Relaxed structures from a DFT study of the gas-phase reaction Si(CH3)3(N(CH3)2) + HOSiH2OSiH2OH → Si(CH3)3(OSiH2OSiH2OH) + HN(CH3)2; second reactant: a molecular model of a pair of neighbouring silanols, surface modeled: silica

They can include metastable forms and fragments. Learned potentials proposed many of the starting structures.

The reactants' complex (5 C, 21 H, 1 N, 3 O and 3 Si atoms, singlet), relaxed in ωB97X-D3(BJ):
33
pbc="F F F"
C -0.156 -1.881 -1.799
H 0.814 -2.236 -2.184
H -0.876 -2.72 -1.862
H -0.503 -1.075 -2.461
N 0 -1.382 -0.431
C 0.516 -2.426 0.455
H 0.664 -2.029 1.469
H 1.495 -2.783 0.089
H -0.161 -3.3 0.516
Si -1.347 -0.425 0.201
C -0.837 0.287 1.849
H 0.089 0.878 1.781
H -0.697 -0.488 2.618
H -1.63 0.964 2.204
C -1.708 0.938 -1.019
H -0.803 1.499 -1.296
H -2.411 1.655 -0.563
H -2.177 0.561 -1.941
C -2.859 -1.505 0.42
H -2.673 -2.321 1.137
H -3.705 -0.912 0.804
H -3.174 -1.956 -0.534
O 1.478 3.036 -1.42
H 1.607 2.093 -1.609
Si 1.413 3.396 0.18
H 0.013 3.373 0.678
H 1.995 4.744 0.37
O 2.265 2.29 1.047
Si 2.891 0.837 0.605
H 2.711 -0.095 1.748
H 4.324 1.008 0.276
O 2.124 0.282 -0.731
H 1.319 -0.306 -0.598
